Relaxed structures from a DFT study of Ru substituting for Al at the Σ5 (310)[001] symmetric tilt grain boundary in θ-CuAl2

They can include metastable forms and reference structures, such as a clean host or a free molecule. Learned potentials proposed many of the starting structures, and made any amorphous part.

A slab (111 Al, 56 Cu and 1 Ru atoms), relaxed in r2SCAN with the first 28 atoms held:
168
Lattice="9.5995 0 0 -2.3999 9.4891 0 0 0 38.23" pbc="T T F"
Cu -1.171 4.779 16.171
Cu 1.175 4.779 16.171
Cu 3.628 4.779 16.171
Cu 5.974 4.779 16.171
Al 2.402 2.585 16.505
Al 7.201 2.585 16.505
Al 0.002 8.845 16.641
Al 4.801 8.845 16.641
Al 0.002 6.408 18.136
Al 4.801 6.408 18.136
Cu 1.198 1.093 18.152
Cu 3.605 1.093 18.152
Cu 5.998 1.093 18.152
Cu 8.405 1.093 18.152
Al 0.002 3.423 18.158
Al 4.801 3.423 18.158
Al 2.402 5.254 18.166
Al 7.201 5.254 18.166
Al 2.402 8.339 18.163
Al 7.201 8.339 18.163
Al 0.002 8.835 19.67
Al 4.801 8.835 19.67
Al 2.402 2.576 19.808
Al 7.201 2.576 19.808
Cu -1.171 4.767 20.154
Cu 1.176 4.767 20.154
Cu 3.628 4.767 20.154
Cu 5.975 4.767 20.154
Al 2.413 0.14 6.517
Al 7.212 0.142 6.516
Al 0.008 6.917 6.589
Al 4.81 6.918 6.588
Cu -1.178 4.749 6.794
Cu 3.622 4.75 6.793
Cu 1.202 4.75 6.792
Cu 6.002 4.75 6.791
Al 2.414 8.763 7.138
Al 7.213 8.763 7.138
Al 0.011 2.617 7.183
Al 4.811 2.617 7.183
Al 2.41 3.214 8.348
Al 7.209 3.214 8.348
Al 2.414 6.344 8.289
Al 7.214 6.344 8.288
Cu 1.215 0.979 8.627
Cu 3.605 0.978 8.627
Cu 6.014 0.978 8.627
Cu 8.405 0.979 8.627
Al 0.017 5.065 9.024
Al 4.817 5.066 9.023
Al 0.011 8.247 8.975
Al 4.811 8.248 8.975
Al 0.005 2.603 10.167
Al 4.804 2.603 10.166
Al 2.411 8.931 10.276
Al 7.21 8.93 10.274
Cu -1.189 6.698 10.547
Cu 1.217 6.699 10.548
Cu 3.61 6.698 10.548
Cu 6.017 6.699 10.548
Al 2.412 4.451 10.759
Al 7.212 4.451 10.759
Al 2.408 1.224 10.88
Al 7.207 1.225 10.879
Al 0.008 5.127 12.143
Al 4.808 5.127 12.143
Al 0.008 8.324 12.117
Al 4.807 8.325 12.115
Cu 1.207 2.885 12.398
Cu 3.603 2.885 12.403
Cu 6.006 2.886 12.399
Cu 8.402 2.885 12.404
Al 0.003 0.636 12.689
Al 4.803 0.637 12.69
Al 2.412 6.975 12.779
Al 7.211 6.976 12.778
Al 2.399 4.539 13.942
Al 7.2 4.541 13.942
Al 7.202 1.35 14.066
Al 2.402 1.35 14.064
Cu -1.194 8.601 14.37
Cu 1.2 8.6 14.37
Cu 3.605 8.602 14.369
Cu 6 8.599 14.367
Al 0.002 6.338 14.54
Al 4.802 6.339 14.539
Al 0.004 3.156 14.627
Al 4.803 3.157 14.627
Al 0 0.769 15.908
Al 4.801 0.77 15.908
Al 2.402 6.984 15.893
Al 7.198 6.984 15.892
Al 0.004 0.751 20.398
Al 4.802 0.758 20.411
Al 2.4 6.976 20.436
Al 7.204 6.975 20.432
Al 0.005 3.134 21.671
Al 4.803 3.144 21.695
Al 0.002 6.325 21.791
Al 4.801 6.328 21.781
Cu 6 8.586 21.948
Cu -1.191 8.59 21.954
Cu 1.198 8.589 21.965
Cu 3.604 8.592 21.955
Al 2.406 1.334 22.245
Al 7.193 1.332 22.244
Al 2.401 4.524 22.377
Al 7.195 4.53 22.382
Al 2.407 6.947 23.539
Al 7.21 6.964 23.55
Al 0.006 0.621 23.626
Al 4.802 0.619 23.649
Cu 1.199 2.86 23.883
Cu 3.598 2.859 23.919
Cu 6.004 2.863 23.92
Cu 8.402 2.86 23.878
Al -0.001 5.105 24.179
Al 4.799 5.119 24.162
Al 0.004 8.313 24.226
Al 4.804 8.317 24.199
Al 2.401 1.229 25.47
Al 7.212 1.229 25.461
Al 2.389 4.441 25.5
Al 7.215 4.462 25.488
Cu -1.193 6.693 25.801
Cu 1.197 6.674 25.789
Cu 3.597 6.69 25.766
Cu 6.007 6.694 25.786
Al 0.009 2.57 26.117
Al 4.8 2.594 26.129
Al 2.374 8.928 26.078
Al 7.243 8.939 26.051
Al -0.027 4.993 27.347
Al 4.786 5.072 27.308
Al 4.811 8.328 27.279
Al 0.004 8.2 27.467
Cu 1.232 0.956 27.736
Cu 8.422 0.971 27.688
Cu 3.593 0.96 27.776
Cu 6.008 0.999 27.762
Al 7.274 3.248 27.837
Al 2.292 3.242 27.886
Al 2.326 6.274 27.998
Al 7.24 6.346 28.034
Al 4.759 2.813 28.899
Al 2.421 8.647 29.108
Al 7.277 8.781 29.213
Al -0.019 2.405 29.343
Al 4.86 7.028 29.539
Cu 1.168 4.619 29.632
Cu 8.357 4.61 29.629
Cu 5.966 4.822 29.594
Cu 3.559 4.857 29.582
Al -0.025 6.855 29.842
Al 7.274 0.361 29.97
Al 2.458 0.844 30.182
Ru 4.988 1.153 30.593
Al 6.977 2.867 30.969
Al 7.331 6.189 31.196
Al 2.166 6.078 31.329
Cu 1.237 8.424 31.303
Cu 3.601 8.122 31.406
Cu -1.177 8.446 31.392
Al 4.216 3.316 31.518
Cu 6.024 8.234 31.489
Al -0.118 1.02 31.719
Al 0.012 3.725 31.724
Al 4.777 5.902 31.964

A slab (112 Al and 56 Cu atoms), relaxed in r2SCAN with the first 28 atoms held:
168
Lattice="9.5995 0 0 -2.3999 9.4891 0 0 0 38.23" pbc="T T F"
Cu -1.171 4.779 16.171
Cu 1.175 4.779 16.171
Cu 3.628 4.779 16.171
Cu 5.974 4.779 16.171
Al 2.402 2.585 16.505
Al 7.201 2.585 16.505
Al 0.002 8.845 16.641
Al 4.801 8.845 16.641
Al 0.002 6.408 18.136
Al 4.801 6.408 18.136
Cu 1.198 1.093 18.152
Cu 3.605 1.093 18.152
Cu 5.998 1.093 18.152
Cu 8.405 1.093 18.152
Al 0.002 3.423 18.158
Al 4.801 3.423 18.158
Al 2.402 5.254 18.166
Al 7.201 5.254 18.166
Al 2.402 8.339 18.163
Al 7.201 8.339 18.163
Al 0.002 8.835 19.67
Al 4.801 8.835 19.67
Al 2.402 2.576 19.808
Al 7.201 2.576 19.808
Cu -1.171 4.767 20.154
Cu 1.176 4.767 20.154
Cu 3.628 4.767 20.154
Cu 5.975 4.767 20.154
Al 2.41 0.141 6.517
Al 7.209 0.141 6.519
Al 0.005 6.917 6.59
Al 4.806 6.917 6.592
Cu -1.181 4.748 6.792
Cu 3.619 4.748 6.792
Cu 5.999 4.749 6.789
Cu 1.199 4.75 6.789
Al 2.411 8.762 7.141
Al 7.212 8.761 7.14
Al 0.009 2.618 7.184
Al 4.808 2.616 7.182
Al 2.408 3.215 8.347
Al 7.206 3.214 8.347
Al 2.411 6.341 8.288
Al 7.21 6.341 8.288
Cu 1.213 0.978 8.627
Cu 3.603 0.979 8.628
Cu 6.012 0.979 8.628
Cu 8.403 0.978 8.627
Al 0.014 5.064 9.021
Al 4.814 5.064 9.022
Al 0.01 8.247 8.976
Al 4.809 8.248 8.978
Al 0.003 2.603 10.166
Al 4.803 2.603 10.166
Al 2.409 8.93 10.276
Al 7.209 8.93 10.276
Cu -1.191 6.697 10.547
Cu 1.215 6.697 10.547
Cu 3.608 6.696 10.547
Cu 6.015 6.697 10.548
Al 2.41 4.45 10.758
Al 7.21 4.45 10.758
Al 2.406 1.226 10.88
Al 7.205 1.226 10.879
Al 0.006 5.127 12.143
Al 4.805 5.128 12.145
Al 0.007 8.323 12.114
Al 4.807 8.323 12.115
Cu 1.205 2.885 12.399
Cu 3.602 2.886 12.403
Cu 6.005 2.885 12.399
Cu 8.401 2.885 12.403
Al 0.002 0.637 12.688
Al 4.803 0.638 12.688
Al 2.41 6.974 12.778
Al 7.21 6.974 12.778
Al 2.399 4.54 13.942
Al 7.199 4.539 13.943
Al 2.402 1.351 14.064
Al 7.201 1.351 14.065
Cu -1.195 8.602 14.369
Cu 1.2 8.6 14.367
Cu 3.605 8.602 14.369
Cu 6 8.6 14.368
Al 0.002 6.338 14.54
Al 4.801 6.339 14.541
Al 0.002 3.156 14.626
Al 4.803 3.155 14.627
Al -0.001 0.772 15.908
Al 4.799 0.77 15.909
Al 2.4 6.984 15.892
Al 7.199 6.983 15.893
Al 0.002 0.753 20.406
Al 4.799 0.755 20.408
Al 2.399 6.972 20.434
Al 7.202 6.972 20.436
Al 0.003 3.142 21.684
Al 4.802 3.143 21.685
Al 0.002 6.322 21.792
Al 4.801 6.323 21.786
Cu 3.607 8.585 21.947
Cu -1.191 8.586 21.953
Cu 1.199 8.585 21.958
Cu 6 8.587 21.956
Al 2.402 1.336 22.24
Al 7.201 1.333 22.247
Al 2.399 4.531 22.384
Al 7.197 4.534 22.381
Al 0.007 0.626 23.623
Al 4.806 0.619 23.628
Al 2.408 6.955 23.557
Al 7.213 6.96 23.56
Cu 1.205 2.863 23.899
Cu 3.603 2.861 23.901
Cu 6.005 2.865 23.902
Cu 8.401 2.867 23.899
Al 0.007 5.112 24.184
Al 4.807 5.109 24.173
Al 0.006 8.31 24.221
Al 4.804 8.308 24.209
Al 7.208 1.226 25.44
Al 2.407 1.233 25.455
Al 2.409 4.43 25.532
Al 7.207 4.437 25.532
Cu -1.187 6.686 25.812
Cu 1.208 6.681 25.813
Cu 3.61 6.674 25.786
Cu 6.012 6.68 25.789
Al 7.223 8.93 26.049
Al 0.009 2.613 26.141
Al 4.801 2.62 26.145
Al 2.392 8.924 26.052
Al 4.806 8.28 27.345
Al 0.01 5.026 27.351
Al 4.816 5.04 27.353
Al 0.014 8.233 27.461
Cu 1.212 0.977 27.704
Cu 3.603 0.989 27.71
Cu 6.008 0.994 27.677
Cu 8.401 0.992 27.686
Al 2.422 3.237 27.948
Al 7.208 3.235 27.931
Al 7.204 6.344 28.034
Al 2.422 6.351 28.033
Al 0.01 2.541 29.249
Al 2.425 8.802 29.186
Al 7.168 8.802 29.181
Al 4.82 2.516 29.298
Cu 3.625 4.738 29.626
Cu 6.001 4.739 29.621
Cu -1.175 4.754 29.615
Cu 1.228 4.751 29.572
Al 4.777 7.03 29.646
Al 0.015 6.997 29.857
Al 7.18 0.624 29.963
Al 2.41 0.712 29.956
Al 7.239 6.397 31.022
Al 7.288 3.084 31.131
Al 2.325 6.287 31.141
Cu -1.207 8.585 31.384
Cu 1.21 8.568 31.39
Cu 3.584 8.415 31.461
Cu 5.992 8.461 31.46
Al -0.118 1.191 31.634
Al 4.953 1.177 31.69
Al 0.269 3.846 31.657
Al 4.759 3.831 31.768
Al 4.797 6.403 32.328

A slab (111 Al, 56 Cu and 1 Ru atoms), relaxed in r2SCAN with the first 28 atoms held:
168
Lattice="9.5995 0 0 -2.3999 9.4891 0 0 0 38.23" pbc="T T F"
Cu -1.171 4.779 16.171
Cu 1.175 4.779 16.171
Cu 3.628 4.779 16.171
Cu 5.974 4.779 16.171
Al 2.402 2.585 16.505
Al 7.201 2.585 16.505
Al 0.002 8.845 16.641
Al 4.801 8.845 16.641
Al 0.002 6.408 18.136
Al 4.801 6.408 18.136
Cu 1.198 1.093 18.152
Cu 3.605 1.093 18.152
Cu 5.998 1.093 18.152
Cu 8.405 1.093 18.152
Al 0.002 3.423 18.158
Al 4.801 3.423 18.158
Al 2.402 5.254 18.166
Al 7.201 5.254 18.166
Al 2.402 8.339 18.163
Al 7.201 8.339 18.163
Al 0.002 8.835 19.67
Al 4.801 8.835 19.67
Al 2.402 2.576 19.808
Al 7.201 2.576 19.808
Cu -1.171 4.767 20.154
Cu 1.176 4.767 20.154
Cu 3.628 4.767 20.154
Cu 5.975 4.767 20.154
Al 2.409 0.088 6.519
Al 7.195 0.166 6.516
Al 0.293 6.831 6.633
Al 4.615 6.872 6.631
Cu 1.236 4.604 6.701
Cu 3.63 4.65 6.7
Cu -1.134 4.735 6.814
Cu 6.012 4.761 6.804
Al 0.01 2.516 7.12
Al 7.188 8.75 7.144
Al 4.84 2.584 7.155
Al 2.42 8.671 7.245
Al 2.421 3.211 8.324
Al 7.244 6.297 8.297
Ru 2.45 6.449 8.285
Al 7.231 3.202 8.351
Cu 3.605 0.973 8.624
Cu 6.016 0.979 8.638
Cu 1.225 0.933 8.651
Cu 8.41 0.939 8.653
Al 0.216 5.158 8.967
Al 4.658 5.158 8.965
Al 0.075 8.174 8.973
Al 4.754 8.197 8.984
Al 0.013 2.665 10.111
Al 4.819 2.669 10.112
Al 2.414 8.893 10.253
Al 7.219 8.891 10.287
Cu -1.181 6.67 10.542
Cu 6.027 6.67 10.537
Al 7.226 4.428 10.742
Al 2.419 4.5 10.717
Cu 1.225 6.723 10.659
Cu 3.623 6.721 10.663
Al 2.423 1.231 10.87
Al 7.212 1.241 10.866
Al 0.008 5.115 12.143
Al 4.831 5.117 12.145
Al 0.011 8.335 12.126
Al 4.822 8.331 12.128
Cu 1.218 2.889 12.376
Cu 3.607 2.893 12.372
Cu 6.011 2.873 12.379
Cu 8.419 2.88 12.389
Al 0.013 0.638 12.681
Al 4.807 0.637 12.679
Al 2.417 6.979 12.842
Al 7.219 6.972 12.773
Al 2.402 4.527 13.947
Al 7.206 4.525 13.938
Al 2.404 1.358 14.053
Al 7.215 1.362 14.061
Cu -1.191 8.604 14.365
Cu 1.204 8.615 14.381
Cu 3.612 8.617 14.386
Cu 6.005 8.599 14.364
Al 0.006 6.339 14.54
Al 4.803 6.34 14.543
Al 0.007 3.154 14.616
Al 4.809 3.156 14.612
Al 0 0.77 15.908
Al 4.801 0.782 15.912
Al 2.403 6.982 15.896
Al 7.205 6.983 15.892
Al 4.801 0.749 20.409
Al 0 0.75 20.408
Al 2.401 6.972 20.437
Al 7.201 6.972 20.436
Al 0.005 3.14 21.679
Al 4.804 3.141 21.679
Al 0.003 6.321 21.792
Al 4.801 6.322 21.792
Cu -1.193 8.582 21.955
Cu 1.199 8.581 21.958
Cu 3.607 8.582 21.956
Cu 5.999 8.582 21.957
Al 2.403 1.327 22.244
Al 7.202 1.328 22.244
Al 2.4 4.533 22.382
Al 7.201 4.532 22.381
Al 0.005 0.617 23.632
Al 4.804 0.618 23.631
Al 2.408 6.957 23.566
Al 7.208 6.955 23.565
Cu 1.206 2.861 23.896
Cu 3.603 2.863 23.893
Cu 6.006 2.861 23.895
Cu 8.403 2.863 23.894
Al 0.006 5.109 24.184
Al 4.805 5.109 24.183
Al 0.004 8.3 24.218
Al 4.803 8.299 24.218
Al 2.409 1.221 25.436
Al 7.208 1.22 25.435
Al 2.407 4.427 25.535
Al 7.207 4.427 25.534
Cu -1.19 6.677 25.813
Cu 1.208 6.676 25.811
Cu 3.61 6.677 25.814
Cu 6.007 6.676 25.809
Al 0.007 2.604 26.125
Al 4.806 2.603 26.125
Al 2.409 8.915 26.052
Al 7.208 8.915 26.053
Al 0.01 5.016 27.34
Al 4.81 5.015 27.34
Al 0.012 8.229 27.454
Al 4.813 8.229 27.454
Cu 1.215 0.978 27.674
Cu 3.606 0.978 27.673
Cu 6.015 0.978 27.674
Cu 8.406 0.978 27.673
Al 2.408 3.213 27.943
Al 7.207 3.213 27.942
Al 2.407 6.379 28.049
Al 7.207 6.379 28.048
Al 0.007 2.528 29.246
Al 4.808 2.527 29.247
Al 2.412 8.837 29.193
Al 7.212 8.837 29.194
Cu -1.187 4.75 29.588
Cu 1.204 4.749 29.588
Cu 3.613 4.749 29.59
Cu 6.003 4.749 29.587
Al 2.409 0.63 29.935
Al 7.209 0.63 29.936
Al 0.006 6.982 29.867
Al 4.807 6.983 29.868
Al 2.407 6.386 31.035
Al 7.207 6.385 31.037
Al 2.413 3.052 31.091
Al 7.212 3.053 31.088
Cu -1.203 8.519 31.424
Cu 1.218 8.518 31.422
Cu 3.597 8.52 31.423
Cu 6.018 8.518 31.423
Al 0.006 1.197 31.632
Al 4.801 1.198 31.633
Al 0.013 3.918 31.703
Al 4.813 3.917 31.704
